Relaxed point defects in In2Se5 (C2/m)

Each is one defect in a periodic cell, named by the atoms that it adds and removes. Nearby atoms may have rearranged, and its site needn't be the most stable one. Unless it was free, the lattice is the bulk crystal's, which may come from another functional.

Sb in place of one Se atom (In16SbSe39, charge -1), loosely relaxed in r2SCAN+rVV10:
56
Lattice="5.1401 -7.8691 -7.621 -5.1401 -7.8691 7.621 -12.6836 0 -0.0547" pbc="T T T"
Se -2.955 -7.821 -6.923
In -8.047 -9.796 -4.862
In -8.05 -5.897 -4.815
Se -5.355 -9.833 -4.73
Se 0.928 -7.953 -4.687
In -1.753 -7.933 -4.695
Se -5.364 -5.867 -4.684
Se -8.432 -11.695 -3.062
Se -8.409 -7.86 -3.099
In -5.766 -11.793 -3.028
Se -2.096 -9.864 -2.964
In -5.733 -7.865 -3.015
In 0.624 -5.957 -2.998
Se -2.069 -5.942 -2.993
Se -8.426 -3.965 -3.04
In -5.758 -3.919 -2.98
In 0.604 -9.928 -2.942
Se -4.601 -7.877 -0.754
Se -10.972 -5.922 -0.772
Se -10.845 -2.175 -0.843
Se -10.738 -13.334 -0.708
Se -4.659 -11.78 -0.749
Se -10.974 -9.688 -0.726
Se -4.619 -3.849 -0.717
Sb -12.546 -15.689 -0.084
Se -6.299 -9.892 -0.052
Se -6.42 -13.832 -0.009
Se -12.606 -11.693 -0.046
Se -0.084 -7.845 0.024
Se -6.346 -5.977 -0.012
Se 0.017 -3.994 -0.044
Se -6.33 -2.043 -0.022
Se -1.745 -2.026 0.623
Se -1.73 -13.579 0.67
Se -8.058 -11.749 0.684
Se -1.786 -9.725 0.733
Se -8.038 -7.814 0.659
Se -1.779 -5.839 0.695
Se -8.02 -3.981 0.701
In -6.889 -11.839 2.925
Se -4.216 -11.849 2.912
In -13.297 -9.83 2.909
Se -10.602 -9.795 2.936
In -6.94 -7.891 2.945
In -13.366 -5.863 2.918
Se -10.669 -5.906 2.892
Se -4.272 -7.843 3.019
In -6.908 -4.005 2.983
Se -4.279 -4.149 3.166
Se -7.236 -9.873 4.635
In -4.541 -9.882 4.643
Se -13.654 -7.845 4.629
In -10.972 -7.837 4.643
Se -7.458 -5.947 4.644
In -4.762 -6.161 5.041
Se -9.826 -7.861 6.902

Sb in place of one Se atom (In16SbSe39, charge +1), loosely relaxed in r2SCAN+rVV10:
56
Lattice="5.1401 -7.8691 -7.621 -5.1401 -7.8691 7.621 -12.6836 0 -0.0547" pbc="T T T"
Sb -6.609 -7.88 -7.207
Se -3.069 -7.874 -6.904
In -8.139 -9.845 -4.679
In -1.876 -7.885 -4.68
Se 0.831 -7.877 -4.694
Se -5.42 -9.869 -4.607
In -8.134 -5.875 -4.643
Se -5.423 -5.87 -4.614
Se -8.515 -11.81 -3.025
In 0.523 -9.842 -2.974
Se -8.458 -7.87 -2.982
Se -2.163 -5.909 -2.954
In 0.512 -5.918 -2.984
Se -8.478 -3.905 -2.996
In -5.824 -11.84 -2.925
Se -2.156 -9.851 -2.945
In -5.761 -7.867 -2.929
In -5.78 -3.893 -2.923
Se -10.737 -13.757 -0.998
Se -10.722 -1.988 -0.993
Se -11.001 -9.674 -0.764
Se -11.034 -6.008 -0.757
Se -4.71 -11.903 -0.656
Se -4.597 -7.901 -0.692
Se -4.637 -3.783 -0.671
Se -12.557 -7.871 -0.152
Se -6.477 -13.782 -0.002
Se -6.343 -9.868 -0.019
Se -6.349 -5.936 -0.001
Se -6.401 -2.012 -0.026
Se -0.122 -11.823 0.059
Se -0.117 -3.934 0.05
Se -1.464 -13.931 0.643
Se -8.024 -7.821 0.62
Se -1.463 -1.734 0.605
Se -8.125 -11.722 0.683
Se -1.765 -10.1 0.689
Se -1.783 -5.625 0.678
Se -8.073 -4.021 0.67
Se -4.252 -7.88 2.844
In -6.977 -11.83 2.937
Se -4.276 -11.843 2.92
In -13.26 -9.833 2.86
Se -10.574 -9.84 2.926
In -6.948 -7.885 2.912
In -13.281 -5.904 2.851
Se -10.596 -5.878 2.926
Se -4.271 -3.91 2.921
In -6.972 -3.93 2.95
Se -13.632 -7.864 4.537
Se -7.252 -9.828 4.644
In -4.576 -9.838 4.567
In -10.948 -7.863 4.618
In -4.577 -5.92 4.559
Se -7.249 -5.937 4.65
Se -9.903 -7.843 6.93

Sb in place of one Se atom (In16SbSe39, atomic moments summing to 0.5 μB), relaxed in r2SCAN+rVV10:
56
Lattice="5.1401 -7.8691 -7.621 -5.1401 -7.8691 7.621 -12.6836 0 -0.0547" pbc="T T T"
Se -2.94 -7.746 -6.932
In -8.125 -9.845 -4.692
Se -5.435 -9.822 -4.744
In -1.804 -7.876 -4.668
Se 0.884 -7.848 -4.696
In -8.127 -5.885 -4.672
Se -5.439 -5.92 -4.728
Se -8.406 -11.805 -2.97
In -5.715 -11.821 -3.024
In 0.586 -9.814 -2.974
Se -8.443 -7.863 -2.977
In -5.746 -7.894 -2.995
In 0.58 -5.898 -2.97
Se -8.41 -3.913 -2.961
In -5.721 -3.949 -3.021
Se -2.1 -9.825 -2.946
Se -2.109 -5.901 -2.937
Se -4.576 -11.652 -0.766
Se -10.963 -9.811 -0.767
Se -10.933 -5.785 -0.783
Se -4.571 -3.822 -0.765
Se -10.952 -2.037 -0.784
Se -10.942 -13.574 -0.747
Se -4.611 -7.764 -0.736
Se -12.605 -11.831 -0.075
Se -12.609 -4.058 -0.096
Se -6.332 -14.075 -0.036
Se -6.338 -10.138 -0.029
Se -0.072 -7.951 0.038
Se -6.352 -6.205 -0.016
Se -6.311 -2.274 -0.036
Se -8.067 -11.719 0.679
Se -1.729 -9.693 0.728
Se -8.093 -7.745 0.733
Se -1.699 -5.907 0.711
Se -8.049 -3.825 0.687
Se -1.79 -13.563 0.788
Se -1.869 -2.054 0.813
In -6.944 -11.825 2.945
Se -4.255 -11.804 2.907
In -13.257 -9.838 2.924
Se -10.566 -9.832 2.877
Se -4.246 -7.845 2.942
In -13.245 -5.888 2.912
Se -10.557 -5.909 2.884
Se -4.239 -3.926 2.942
In -6.935 -7.876 2.985
In -6.928 -3.938 2.953
In -4.533 -9.852 4.625
Se -13.566 -7.853 4.632
In -10.876 -7.887 4.609
Se -7.236 -9.847 4.676
Se -7.249 -5.877 4.69
In -4.553 -5.886 4.662
Se -9.726 -7.758 6.861
Sb -5.422 -7.948 7.438

Mn in place of one In atom (In15MnSe40, charge +4, atomic moments summing to 2.4 μB), loosely relaxed in r2SCAN+rVV10:
56
Lattice="5.1401 -7.8691 -7.621 -5.1401 -7.8691 7.621 -12.6836 0 -0.0547" pbc="T T T"
Se -2.885 -8 -6.896
Se -5.497 -5.963 -4.669
In -8.188 -5.757 -4.704
In -8.079 -9.614 -4.628
Se 0.86 -7.999 -4.617
Se -5.392 -9.506 -4.46
In -1.831 -7.983 -4.535
In -5.717 -3.777 -3.221
Se -8.39 -3.718 -3.096
Se -8.423 -11.654 -2.98
In -5.736 -11.663 -3.013
Se -8.544 -7.661 -2.961
Se -2.165 -9.985 -2.886
In 0.531 -9.977 -2.897
Mn -6.015 -7.633 -2.937
In 0.614 -6.042 -2.905
Se -2.112 -6.068 -2.783
Se -4.49 -3.66 -0.952
Se -10.868 -13.929 -0.847
Se -4.7 -12.034 -0.663
Se -10.928 -9.692 -0.728
Se -10.911 -6.003 -0.679
Se -10.898 -1.927 -0.742
Se -5.439 -8.097 -0.598
Se -12.39 -7.832 -0.179
Se -6.176 -5.252 -0.242
Se -6.256 -1.757 -0.084
Se -6.369 -14.032 0.016
Se -0.529 -11.791 -0.011
Se -6.489 -10.584 0.101
Se -7.61 -7.792 0.346
Se -0.392 -3.894 0.258
Se -7.936 -3.773 0.592
Se -1.768 -13.73 0.683
Se -1.908 -9.986 0.714
Se -1.802 -5.804 0.747
Se -1.82 -2.067 0.84
Se -8.182 -12.226 0.853
Se -10.492 -9.675 2.704
In -13.196 -9.623 2.777
In -6.736 -8.005 2.776
Se -10.55 -5.687 2.821
Se -4.08 -8.003 2.932
In -13.264 -5.75 2.943
Se -4.236 -3.992 2.947
Se -4.255 -11.963 2.99
In -6.915 -4.008 2.963
In -6.939 -12.006 3.109
In -10.8 -7.729 4.45
Se -7.238 -6.083 4.522
Se -7.224 -9.862 4.581
Se -13.482 -7.768 4.593
In -4.537 -6.002 4.585
In -4.52 -9.962 4.657
Se -9.739 -7.813 6.81
Se -17.368 -7.883 7.482

Mn in place of one In atom (In15MnSe40, charge +2, atomic moments summing to 2.4 μB), relaxed in r2SCAN+rVV10:
56
Lattice="5.1401 -7.8691 -7.621 -5.1401 -7.8691 7.621 -12.6836 0 -0.0547" pbc="T T T"
Se -3.012 -7.804 -6.891
Se 0.81 -7.848 -4.731
In -8.176 -5.844 -4.659
In -8.133 -9.719 -4.638
In -1.89 -7.913 -4.606
Se -5.525 -6.072 -4.539
Se -5.474 -9.518 -4.364
In -5.747 -3.935 -3.069
Se -8.446 -11.765 -2.996
In -5.754 -11.759 -3.002
In 0.587 -9.811 -3.022
Se -8.643 -7.805 -2.957
In 0.574 -5.89 -2.989
Se -8.445 -3.846 -2.999
Se -2.104 -9.909 -2.933
Se -2.119 -5.912 -2.904
Mn -6.129 -7.772 -2.712
Se -4.493 -8.043 -0.969
Se -10.905 -13.834 -0.804
Se -10.933 -9.923 -0.811
Se -10.926 -5.993 -0.792
Se -4.584 -3.778 -0.811
Se -10.886 -2.033 -0.791
Se -4.614 -11.842 -0.726
Se -6.224 -6.561 -0.385
Se -12.644 -15.355 -0.059
Se -12.661 -11.456 -0.079
Se -12.662 -7.517 -0.051
Se -6.407 -14.18 -0.025
Se -6.356 -10.301 -0.042
Se -12.6 -3.526 0.007
Se -6.384 -2.359 -0.046
Se -8.014 -7.859 0.643
Se -1.717 -13.858 0.718
Se -8.108 -11.75 0.741
Se -1.736 -9.938 0.694
Se -1.735 -5.985 0.683
Se -8.056 -3.946 0.679
Se -1.694 -2.028 0.752
Se -4.237 -11.798 2.925
In -13.248 -9.757 2.891
Se -10.554 -9.809 2.85
In -6.872 -7.897 2.936
Se -4.192 -7.85 2.887
In -13.247 -5.801 2.88
Se -10.551 -5.821 2.873
In -6.931 -3.997 2.946
Se -4.235 -3.918 2.883
In -6.922 -11.842 2.996
In -4.517 -9.795 4.624
Se -13.565 -7.797 4.586
In -10.873 -7.842 4.557
In -4.511 -5.867 4.605
Se -7.213 -9.827 4.666
Se -7.207 -5.948 4.672
Se -9.786 -7.791 6.858

Mn in place of one In atom (In15MnSe40, atomic moments summing to 3.8 μB), loosely relaxed in r2SCAN+rVV10:
56
Lattice="5.1401 -7.8691 -7.621 -5.1401 -7.8691 7.621 -12.6836 0 -0.0547" pbc="T T T"
Se -7.526 -7.861 -7.646
Se -2.929 -7.875 -7.005
In -1.863 -7.887 -4.713
Se 0.834 -7.889 -4.716
In -8.13 -5.889 -4.669
In -8.138 -9.768 -4.638
Se -5.509 -6.071 -4.468
Se -5.516 -9.531 -4.351
In -5.752 -3.915 -3.061
Se -8.457 -11.81 -3.002
In -5.766 -11.745 -2.999
Se -2.133 -9.898 -3.047
In 0.55 -9.851 -2.998
Se -8.674 -7.818 -2.965
Se -2.13 -5.911 -3.005
In 0.556 -5.933 -2.991
Se -8.446 -3.862 -3.02
Mn -6.198 -7.775 -2.608
Se -4.542 -7.963 -0.87
Se -10.997 -9.851 -0.79
Se -10.992 -5.888 -0.784
Se -4.608 -3.925 -0.79
Se -10.959 -13.766 -0.721
Se -4.603 -11.835 -0.742
Se -10.949 -1.967 -0.717
Se -6.237 -6.044 -0.189
Se -12.683 -11.817 -0.051
Se -6.216 -9.819 -0.108
Se -6.311 -1.989 -0.081
Se -6.372 -13.775 -0.034
Se -0.01 -7.863 -0.035
Se -12.674 -3.911 -0.041
Se -8.014 -11.792 0.643
Se -7.968 -7.881 0.639
Se -7.978 -4.07 0.582
Se -1.696 -13.785 0.724
Se -1.717 -9.833 0.664
Se -1.713 -5.901 0.67
Se -1.684 -1.955 0.747
In -6.902 -11.812 2.916
Se -4.221 -11.805 2.947
In -13.246 -9.806 2.856
Se -10.552 -9.799 2.873
In -6.878 -7.888 2.945
In -13.248 -5.861 2.869
Se -10.554 -5.833 2.905
In -6.885 -3.982 2.861
Se -4.204 -3.971 2.936
Se -4.204 -7.886 2.972
Se -7.229 -9.852 4.641
Se -13.569 -7.841 4.572
In -10.887 -7.831 4.6
Se -7.228 -5.911 4.63
In -4.536 -9.861 4.692
In -4.536 -5.91 4.685
Se -9.772 -7.907 6.872

Mn in place of one In atom (In15MnSe40, charge -2, atomic moments summing to 3.8 μB), loosely relaxed in r2SCAN+rVV10:
56
Lattice="5.1401 -7.8691 -7.621 -5.1401 -7.8691 7.621 -12.6836 0 -0.0547" pbc="T T T"
Se -3.099 -7.892 -6.827
In -1.862 -7.863 -4.654
Se 0.858 -7.887 -4.736
In -8.149 -9.815 -4.585
Se -5.499 -9.743 -4.628
In -8.099 -6.034 -4.587
Se -5.445 -6.085 -4.517
In -5.741 -11.791 -3.035
In 0.595 -9.858 -2.999
In 0.625 -5.911 -3.05
Se -2.042 -5.825 -2.994
Se -8.463 -3.971 -2.971
Se -8.458 -11.84 -2.946
Se -2.065 -9.832 -2.906
Mn -5.789 -7.971 -2.851
Se -8.48 -7.9 -2.85
In -5.751 -4.001 -2.95
Se -4.549 -12.253 -0.862
Se -5.154 -9.264 -0.874
Se -4.665 -7.015 -0.879
Se -10.941 -13.691 -0.806
Se -10.953 -9.76 -0.787
Se -10.949 -5.816 -0.825
Se -10.939 -1.88 -0.826
Se -4.751 -3.789 -0.672
Se -12.673 -4.266 -0.059
Se -6.422 -13.634 -0.039
Se -12.684 -12.179 -0.028
Se -0.003 -8.21 -0.005
Se -6.503 -1.833 0.019
Se -12.679 -0.357 -0.047
Se -6.748 -5.777 0.133
Se -7.995 -11.805 0.608
Se -1.743 -9.757 0.734
Se -8.103 -7.76 0.677
Se -1.733 -5.794 0.745
Se -1.703 -13.734 0.817
Se -1.712 -1.893 0.794
Se -8.427 -3.777 0.919
In -6.895 -11.771 2.842
Se -4.186 -11.797 2.851
In -13.266 -9.919 2.927
Se -10.588 -9.897 2.916
In -6.911 -7.887 2.863
Se -4.202 -7.88 2.866
Se -10.628 -5.951 2.883
In -6.968 -3.92 2.937
Se -4.262 -3.943 2.902
In -13.288 -5.942 2.957
In -4.525 -9.867 4.586
Se -7.196 -9.837 4.619
Se -13.605 -7.928 4.631
In -10.901 -7.888 4.622
Se -7.199 -5.945 4.627
In -4.541 -5.949 4.605
Se -9.885 -8.024 6.92

Mn in place of one In atom (In15MnSe40, charge -4, atomic moments summing to 3.8 μB), loosely relaxed in r2SCAN+rVV10:
56
Lattice="5.1401 -7.8691 -7.621 -5.1401 -7.8691 7.621 -12.6836 0 -0.0547" pbc="T T T"
Se -2.882 -7.563 -6.818
Se -5.654 -9.815 -4.805
Se 1.125 -7.867 -4.811
Se -5.551 -5.744 -4.712
In -8.175 -5.9 -4.594
In -8.264 -9.74 -4.495
In -3.045 -7.977 -4.188
Se -1.98 -10.218 -3.31
In 0.57 -9.822 -3.257
Mn -5.636 -7.806 -3.188
In 0.644 -6.1 -3.072
In -5.682 -11.68 -3.021
Se -8.392 -11.81 -2.856
Se -8.504 -3.841 -2.943
Se -8.287 -7.761 -2.809
Se -1.976 -5.907 -2.812
In -5.814 -3.933 -2.84
Se -4.306 -8.21 -1.19
Se -10.994 -9.819 -0.979
Se -4.425 -11.894 -0.855
Se -10.882 -5.816 -0.858
Se -11.051 -13.702 -0.787
Se -10.978 -1.752 -0.71
Se -4.69 -3.786 -0.613
Se -5.886 -9.722 -0.24
Se -12.622 -8.213 -0.141
Se -6.24 -13.692 0.046
Se -0.084 -12.103 -0.018
Se -12.61 -4.285 -0.048
Se -6.686 -1.757 0.118
Se -0.13 -0.312 0.052
Se -6.13 -5.886 0.221
Se -7.761 -7.904 0.641
Se -8.484 -3.242 0.642
Se -1.65 -5.851 0.732
Se -1.805 -13.61 0.824
Se -8 -11.793 0.762
Se -1.709 -9.689 0.758
Se -1.735 -1.975 0.829
In -6.764 -4.269 2.277
In -13.201 -9.807 2.941
Se -10.575 -5.867 2.924
Se -4.007 -4.02 2.867
In -6.907 -11.908 2.987
Se -4.211 -11.833 2.968
Se -10.542 -9.804 3.027
In -6.848 -8.026 2.96
Se -4.163 -7.955 2.974
In -13.239 -5.838 2.968
Se -7.211 -5.892 4.42
In -4.567 -5.903 4.579
Se -7.205 -9.914 4.735
In -4.52 -9.922 4.702
Se -13.548 -7.814 4.655
In -10.841 -7.803 4.725
Se -9.65 -7.7 6.908

Mn in place of one In atom (In15MnSe40, charge -3, atomic moments summing to 4.5 μB), relaxed in r2SCAN+rVV10:
56
Lattice="5.1401 -7.8691 -7.621 -5.1401 -7.8691 7.621 -12.6836 0 -0.0547" pbc="T T T"
Se -3.163 -7.869 -6.844
Se 0.795 -7.918 -4.764
In -1.923 -7.881 -4.679
In -8.135 -9.785 -4.607
Se -5.518 -9.715 -4.621
In -8.052 -6.003 -4.59
Se -5.446 -6.042 -4.494
In 0.612 -5.941 -3.066
Se -2.106 -9.887 -2.972
In 0.546 -9.878 -3.025
Se -2.052 -5.842 -3.003
Se -8.456 -3.928 -2.991
Se -8.461 -11.797 -2.947
In -5.739 -11.669 -2.939
Se -8.593 -7.875 -2.891
In -5.739 -3.995 -2.936
Mn -5.91 -8.019 -2.679
Se -10.912 -5.8 -0.87
Se -10.964 -13.668 -0.815
Se -4.53 -12.312 -0.829
Se -10.973 -9.79 -0.823
Se -10.928 -1.844 -0.839
Se -4.538 -7.09 -0.732
Se -4.759 -3.751 -0.651
Se -5.063 -9.395 -0.621
Se -12.626 -4.252 -0.081
Se -6.411 -13.701 -0.029
Se -0.031 -12.175 0.02
Se 0.003 -8.217 -0.027
Se -0.017 -0.344 -0.005
Se -6.615 -5.881 0.086
Se -6.591 -1.919 0.051
Se -8.001 -11.81 0.589
Se -8.061 -7.783 0.627
Se -1.756 -9.709 0.743
Se -1.688 -5.775 0.737
Se -1.713 -13.74 0.831
Se -8.435 -3.675 0.833
Se -1.715 -1.902 0.776
In -6.905 -11.797 2.815
Se -4.195 -11.818 2.848
In -6.901 -7.932 2.834
In -6.976 -3.98 2.834
In -13.233 -9.872 2.92
Se -10.566 -9.851 2.942
Se -4.202 -7.894 2.874
Se -10.595 -5.864 2.943
Se -4.263 -3.956 2.879
In -13.238 -5.887 2.953
Se -7.203 -9.863 4.602
In -4.527 -9.885 4.582
Se -13.592 -7.874 4.617
Se -7.214 -5.964 4.568
In -4.555 -5.952 4.591
In -10.877 -7.838 4.651
Se -9.871 -8.002 6.932

Mn in place of one In atom (In15MnSe40, charge -1, atomic moments summing to 4.5 μB), loosely relaxed in r2SCAN+rVV10:
56
Lattice="5.1401 -7.8691 -7.621 -5.1401 -7.8691 7.621 -12.6836 0 -0.0547" pbc="T T T"
Se 4.982 -7.817 -7.552
Se -2.973 -8.02 -6.923
In -8.076 -9.792 -4.674
Se -5.426 -9.746 -4.674
Se 0.814 -7.883 -4.72
In -8.096 -5.962 -4.67
Se -5.45 -6.028 -4.673
In -1.89 -7.86 -4.637
In -5.719 -4.001 -3.058
Se -8.411 -11.806 -2.995
In -5.717 -11.727 -3.044
In 0.581 -9.83 -2.993
Se -8.535 -7.885 -2.967
Mn -5.891 -7.879 -2.95
In 0.567 -5.926 -2.993
Se -8.416 -3.95 -2.995
Se -2.11 -9.867 -2.934
Se -2.12 -5.886 -2.942
Se -10.976 -13.746 -0.768
Se -4.589 -11.936 -0.781
Se -10.948 -9.97 -0.795
Se -4.606 -7.875 -0.849
Se -10.985 -5.884 -0.788
Se -4.58 -4.045 -0.788
Se -10.939 -2.113 -0.773
Se -12.542 -11.75 -0.127
Se -6.294 -9.414 -0.097
Se -6.286 -5.622 -0.059
Se -12.543 -3.884 -0.116
Se -6.339 -13.444 -0.036
Se -6.358 -1.673 -0.025
Se -0.152 -7.816 0.067
Se -8.093 -11.939 0.703
Se -1.713 -9.815 0.715
Se -8.084 -7.955 0.686
Se -1.75 -6.042 0.736
Se -8.076 -4.064 0.691
Se -1.695 -1.953 0.74
Se -1.74 -13.906 0.75
In -6.939 -11.784 2.941
Se -4.243 -11.812 2.925
In -13.239 -9.874 2.909
Se -10.556 -9.843 2.901
In -6.942 -7.856 2.947
Se -4.252 -7.885 2.93
In -13.245 -5.884 2.918
Se -10.564 -5.908 2.896
Se -4.238 -3.952 2.927
In -6.935 -3.922 2.931
Se -13.575 -7.89 4.609
In -10.883 -7.856 4.616
In -4.56 -5.918 4.647
Se -7.242 -9.839 4.67
In -4.551 -9.84 4.652
Se -7.248 -5.9 4.664
Se -9.734 -8.005 6.861

Mn in place of one In atom (In15MnSe40, charge +1, atomic moments summing to 3.1 μB), loosely relaxed in r2SCAN+rVV10:
56
Lattice="5.1401 -7.8691 -7.621 -5.1401 -7.8691 7.621 -12.6836 0 -0.0547" pbc="T T T"
Se -2.955 -7.784 -6.953
In -8.138 -9.754 -4.657
Se 0.807 -7.843 -4.701
In -8.163 -5.885 -4.672
In -1.884 -7.897 -4.646
Se -5.518 -6.062 -4.532
Se -5.488 -9.545 -4.369
In -5.756 -3.944 -3.058
Se -8.446 -11.795 -3.02
In -5.76 -11.772 -3.003
Se -2.12 -9.878 -2.96
In 0.566 -9.809 -2.972
Se -8.66 -7.825 -2.975
In 0.541 -5.898 -2.963
Se -8.449 -3.865 -3.011
Se -2.151 -5.905 -2.943
Mn -6.136 -7.775 -2.699
Se -4.484 -7.982 -0.916
Se -10.967 -9.822 -0.764
Se -10.988 -5.866 -0.763
Se -4.58 -3.814 -0.808
Se -10.944 -13.767 -0.743
Se -4.589 -11.763 -0.734
Se -10.956 -1.924 -0.72
Se -6.227 -6.506 -0.34
Se -6.359 -14.146 -0.083
Se -6.346 -10.234 -0.056
Se -12.645 -15.647 -0.039
Se -0.001 -11.75 -0.033
Se 0.011 -7.793 -0.034
Se -12.665 -3.823 -0.018
Se -6.327 -2.321 -0.047
Se -1.685 -13.736 0.688
Se -8.08 -11.722 0.7
Se -1.695 -9.851 0.655
Se -8.025 -7.815 0.666
Se -1.706 -5.874 0.653
Se -8.023 -3.895 0.655
Se -1.682 -1.922 0.72
Se -4.244 -11.786 2.949
In -13.241 -9.799 2.862
Se -10.545 -9.825 2.854
In -13.239 -5.854 2.853
Se -10.539 -5.826 2.873
In -6.91 -3.967 2.93
Se -4.22 -3.908 2.933
In -6.925 -11.822 2.973
In -6.874 -7.863 2.956
Se -4.197 -7.851 2.959
In -10.861 -7.855 4.549
Se -13.549 -7.83 4.568
Se -7.24 -9.81 4.651
In -4.54 -9.826 4.678
Se -7.217 -5.903 4.672
In -4.52 -5.862 4.662
Se -9.73 -7.753 6.829

V in place of one Se atom (In16Se39V, charge -1, atomic moments summing to 3.1 μB), relaxed in r2SCAN+rVV10:
56
Lattice="5.1401 -7.8691 -7.621 -5.1401 -7.8691 7.621 -12.6836 0 -0.0547" pbc="T T T"
V -7.592 -7.876 -7.493
Se -2.945 -7.969 -6.9
In -7.995 -6.085 -4.866
In -8.067 -9.773 -4.755
Se -5.372 -9.846 -4.702
Se 0.927 -7.864 -4.674
In -1.761 -7.821 -4.663
Se -5.301 -5.932 -4.701
Se -8.439 -11.79 -3.051
Se -8.418 -4.07 -3.141
In -5.76 -11.803 -3.012
Se -2.088 -9.813 -2.958
In -5.702 -7.865 -2.981
In -5.752 -3.943 -3.028
In 0.608 -9.841 -2.945
Se -8.378 -7.879 -2.948
Se -2.063 -5.885 -2.931
In 0.634 -5.888 -2.944
Se -4.598 -11.898 -0.761
Se -10.921 -9.804 -0.772
Se -10.926 -5.979 -0.751
Se -4.602 -4.03 -0.768
Se -11.081 -13.911 -0.697
Se -4.572 -7.978 -0.722
Se -11.096 -1.89 -0.671
Se -12.612 -7.873 -0.084
Se -6.341 -13.448 -0.021
Se -0.08 -11.897 0
Se -6.33 -9.53 -0.016
Se -6.335 -5.586 -0.022
Se -0.062 -3.866 0.021
Se -6.342 -1.646 -0.026
Se -1.737 -13.811 0.619
Se -8.088 -11.904 0.715
Se -1.747 -9.86 0.679
Se -8.092 -7.984 0.696
Se -1.751 -5.952 0.702
Se -8.094 -4.041 0.697
Se -1.714 -1.962 0.685
In -13.277 -9.891 2.856
Se -10.579 -9.856 2.88
Se -4.264 -7.863 2.929
In -6.946 -7.839 2.945
In -13.291 -5.921 2.881
Se -10.592 -5.914 2.89
In -6.927 -3.894 2.944
In -6.932 -11.769 2.971
Se -4.244 -11.773 2.974
Se -4.239 -3.951 2.962
Se -13.596 -7.917 4.593
In -10.913 -7.875 4.589
Se -7.286 -5.885 4.646
Se -7.278 -9.813 4.675
In -4.569 -9.802 4.688
In -4.583 -5.914 4.687
Se -9.745 -7.965 6.839

V in place of one Se atom (In16Se39V, charge +1, atomic moments summing to 1.8 μB), loosely relaxed in r2SCAN+rVV10:
56
Lattice="5.1401 -7.8691 -7.621 -5.1401 -7.8691 7.621 -12.6836 0 -0.0547" pbc="T T T"
Se -2.936 -7.998 -6.927
In -8.075 -9.81 -4.663
Se -5.409 -9.806 -4.691
Se 0.912 -7.875 -4.683
In -1.796 -7.847 -4.67
In -8.056 -5.908 -4.746
Se -5.385 -5.907 -4.689
Se -8.443 -3.95 -3.053
Se -8.437 -11.796 -2.998
In -5.734 -11.787 -2.994
Se -2.086 -9.844 -2.959
In 0.595 -9.824 -2.97
Se -8.428 -7.844 -2.972
In 0.585 -5.891 -2.993
In -5.74 -3.9 -2.988
In -5.729 -7.83 -2.94
Se -2.093 -5.894 -2.946
Se -10.916 -10.031 -0.775
Se -10.954 -5.884 -0.776
Se -11.052 -14.153 -0.737
Se -4.581 -11.926 -0.745
Se -4.564 -8.019 -0.712
Se -4.593 -4.065 -0.735
Se -11.16 -1.869 -0.699
Se -12.638 -11.609 -0.076
Se -12.639 -7.634 -0.062
V -0.158 -15.687 0.004
Se -6.329 -13.484 -0.028
Se -6.333 -9.569 -0.032
Se -6.345 -5.622 -0.028
Se 0.008 -3.788 -0.011
Se -6.327 -1.68 -0.023
Se -1.757 -14.038 0.724
Se -8.1 -11.956 0.683
Se -1.632 -9.902 0.657
Se -8.102 -8.011 0.656
Se -1.71 -6.076 0.713
Se -8.102 -4.082 0.691
Se -1.644 -1.934 0.699
In -6.956 -11.788 2.936
Se -4.246 -11.784 2.931
In -13.225 -9.81 2.901
Se -10.549 -9.837 2.897
In -6.95 -7.841 2.899
Se -4.253 -7.848 2.913
In -13.256 -5.902 2.932
Se -10.579 -5.895 2.894
In -6.924 -3.909 2.924
Se -4.221 -3.974 2.976
Se -7.276 -9.818 4.641
In -4.597 -9.812 4.596
Se -13.568 -7.884 4.638
In -10.87 -7.845 4.615
Se -7.292 -5.907 4.634
In -4.616 -5.912 4.685
Se -9.723 -8.008 6.866

V in place of one Se atom (In16Se39V, charge +3), loosely relaxed in r2SCAN+rVV10:
56
Lattice="5.1401 -7.8691 -7.621 -5.1401 -7.8691 7.621 -12.6836 0 -0.0547" pbc="T T T"
V -6.715 -7.461 -7.211
Se -2.877 -8.142 -6.99
Se -5.592 -6.447 -5.327
Se -5.28 -9.987 -4.654
In -7.959 -9.85 -4.652
In -1.73 -7.898 -4.729
Se 0.965 -7.88 -4.699
In -8.176 -5.96 -4.652
Se -8.423 -11.803 -3.013
Se -2.091 -9.849 -2.969
In 0.573 -9.849 -2.991
In -5.64 -7.988 -3.014
Se -2.207 -5.985 -3.023
In 0.477 -5.935 -2.997
Se -8.679 -3.993 -3.032
In -5.702 -11.91 -2.943
Se -8.331 -7.891 -2.917
In -6.179 -3.429 -2.436
Se -10.88 -13.711 -0.956
Se -11.036 -6.083 -0.767
Se -4.583 -4.446 -0.824
Se -10.809 -1.428 -0.765
Se -4.599 -12.01 -0.676
Se -11.13 -9.618 -0.672
Se -4.642 -8.011 -0.683
Se 0.018 -7.761 -0.077
Se -6.227 -1.726 -0.082
Se -6.366 -13.531 0
Se -6.374 -9.588 -0.037
Se -6.446 -5.812 0.042
Se -12.631 -3.719 -0.003
Se -0.131 -11.654 0.074
Se -1.324 -14.064 0.53
Se -1.65 -5.352 0.633
Se -1.12 -1.361 0.617
Se -8.142 -12.006 0.691
Se -1.875 -10.125 0.686
Se -8.161 -8.123 0.737
Se -8.098 -4.115 0.673
In -13.238 -5.865 2.827
Se -10.557 -5.916 2.829
In -13.426 -9.813 2.882
Se -4.301 -8.013 2.947
In -6.951 -3.918 2.918
Se -4.228 -3.91 2.908
In -7.058 -11.793 2.98
Se -4.339 -11.765 3.046
Se -10.734 -10 3.014
In -6.993 -7.915 2.975
Se -13.634 -7.81 4.549
In -10.915 -7.822 4.53
In -4.61 -5.946 4.483
Se -7.263 -5.91 4.642
Se -7.38 -9.865 4.731
In -4.726 -9.878 4.837
Se -9.719 -7.992 6.772
